Relaxed crystal structures

ClF (P21/c), relaxed in rev-vdW-DF2:
{"group": "P2_1/c", "cell": {"a": 6.34, "b": 3.711, "c": 6.568, "beta": 104.89}, "sites": [["Cl", "4e", 0.1567, 0.9942, 0.2905], ["F", "4e", 0.375, 0.7139, 0.3475]]}

ClF3 (Cmc21), relaxed in rev-vdW-DF2:
{"group": "Cmc2_1", "cell": {"a": 5.388, "b": 7.252, "c": 6.264}, "sites": [["Cl", "4a", 0, 0.1656, 0.25], ["F", "4a", 0, 0.9415, 0.3872], ["F", "4a", 0, 0.2641, 0.4854], ["F", "4a", 0, 0.3795, 0.1299]]}

(CH3F)2(Cl2) (C2/m), relaxed in rev-vdW-DF2:
{"group": "C2/m", "cell": {"a": 12.461, "b": 6.079, "c": 4.255, "beta": 95}, "sites": [["Cl", "4i", 0.0704, 0, 0.1394], ["F", "4i", 0.2542, 0, 0.5073], ["C", "4i", 0.3435, 0, 0.3222], ["H", "4i", 0.3126, 0, 1.0722], ["H", "8j", 0.3907, 0.1495, 0.3812]]}

(CH3F)2(Cl2) (P21/c), relaxed in rev-vdW-DF2:
{"group": "P2_1/c", "cell": {"a": 3.879, "b": 21.439, "c": 4.382, "beta": 120.41}, "sites": [["Cl", "4e", 0.0998, 0.0442, 0.0224], ["F", "4e", 0.3036, 0.169, 0.0013], ["C", "4e", 0.3056, 0.1732, 0.6782], ["H", "4e", -0.0064, 0.1737, 0.4603], ["H", "4e", 0.4597, 0.2166, 0.685], ["H", "4e", 0.4644, 0.1322, 0.6606]]}

ClF·HF (P21), relaxed in rev-vdW-DF2:
{"group": "P2_1", "cell": {"a": 5.641, "b": 4.192, "c": 5.564, "beta": 101.21}, "sites": [["F", "2a", 0.1109, -0.0105, -0.0054], ["H", "2a", 0.0233, 0.1931, -0.0007], ["Cl", "2a", 0.551, 0.9993, 0.2703], ["F", "2a", 0.813, 1, 0.4685]]}

ClF (Cmc21), relaxed in rev-vdW-DF2:
{"group": "Cmc2_1", "cell": {"a": 6.007, "b": 4.021, "c": 6.812}, "sites": [["Cl", "4a", 0, 0.0483, 0.198], ["F", "4a", 0, 0.2794, -0.0103]]}

ClF·HF (P21), relaxed in rev-vdW-DF2:
{"group": "P2_1", "cell": {"a": 8.583, "b": 3.875, "c": 3.545, "beta": 98.76}, "sites": [["Cl", "2a", 0.0992, 0, 0.1549], ["F", "2a", 0.2343, 0.7154, 0.3715], ["F", "2a", 0.4352, 0.239, 0.8505], ["H", "2a", 0.4873, 0.4509, 0.9727]]}

ClF·HF (P21/m), relaxed in rev-vdW-DF2:
{"group": "P2_1/m", "cell": {"a": 5.497, "b": 5.982, "c": 3.717, "beta": 91.45}, "sites": [["F", "2e", 0.5173, 0.25, 0.3885], ["H", "2e", 0.6492, 0.25, 0.5659], ["F", "2e", 0.8706, 0.25, 0.8472], ["Cl", "2e", 0.1526, 0.25, 0.6553]]}

(CH3Cl)2(Cl2) (C2/m), relaxed in rev-vdW-DF2:
{"group": "C2/m", "cell": {"a": 11.295, "b": 7.177, "c": 5.047, "beta": 111.98}, "sites": [["Cl", "4i", 0.0637, 0, 0.211], ["Cl", "4i", 0.2639, 0, 0.7737], ["C", "4i", 0.3872, 0, 0.6279], ["H", "4i", 0.3401, 0, 0.3944], ["H", "8j", 0.4442, 0.1266, 0.703]]}

(CH3Cl)2(Cl2) (P-1), relaxed in rev-vdW-DF2:
{"group": "P-1", "cell": {"a": 7.926, "b": 5.426, "c": 4.953, "alpha": 110.4, "beta": 107.82, "gamma": 64.12}, "sites": [["Cl", "2i", 0.0785, 0.0432, 0.2083], ["Cl", "2i", 0.2808, 0.2452, 0.7864], ["C", "2i", 0.3566, 0.4312, 0.6366], ["H", "2i", 0.25, 0.4856, 0.4433], ["H", "2i", 0.3647, 0.6225, 0.8058], ["H", "2i", 0.4964, 0.2889, 0.5781]]}

(CH3Cl)2(Cl2) (P21/c), relaxed in rev-vdW-DF2:
{"group": "P2_1/c", "cell": {"a": 5.163, "b": 19.858, "c": 5.041, "beta": 133.75}, "sites": [["Cl", "4e", 0.0479, 0.0436, 0.138], ["Cl", "4e", 0.1356, 0.1756, 0.4669], ["C", "4e", 0.7723, 0.166, 0.4428], ["H", "4e", 0.5888, 0.2085, 0.2842], ["H", "4e", 0.888, 0.166, 0.7245], ["H", "4e", 0.6404, 0.1179, 0.3063]]}

(CH3Cl)2(Cl2) (P21/c), relaxed in rev-vdW-DF2:
{"group": "P2_1/c", "cell": {"a": 4.013, "b": 12.466, "c": 8.007, "beta": 115.3}, "sites": [["Cl", "4e", 0.1914, 0.0298, 0.1251], ["Cl", "4e", 0.7114, 0.1355, 0.4608], ["C", "4e", 0.4784, 0.2619, 0.3812], ["H", "4e", 0.543, 0.2923, 0.2699], ["H", "4e", 0.577, 0.3177, 0.4982], ["H", "4e", 0.1826, 0.2469, 0.3314]]}

(CH3Cl)2(Cl2) (P-1), relaxed in rev-vdW-DF2:
{"group": "P-1", "cell": {"a": 6.447, "b": 6.14, "c": 5.206, "alpha": 103.81, "beta": 86.66, "gamma": 65.93}, "sites": [["Cl", "2i", 0.1588, 0.9336, 0.3783], ["Cl", "2i", 0.3724, 0.262, 0.9162], ["C", "2i", 0.2534, 0.4763, 0.7209], ["H", "2i", 0.0689, 0.5861, 0.8032], ["H", "2i", 0.343, 0.5958, 0.7424], ["H", "2i", 0.2821, 0.3654, 0.5119]]}
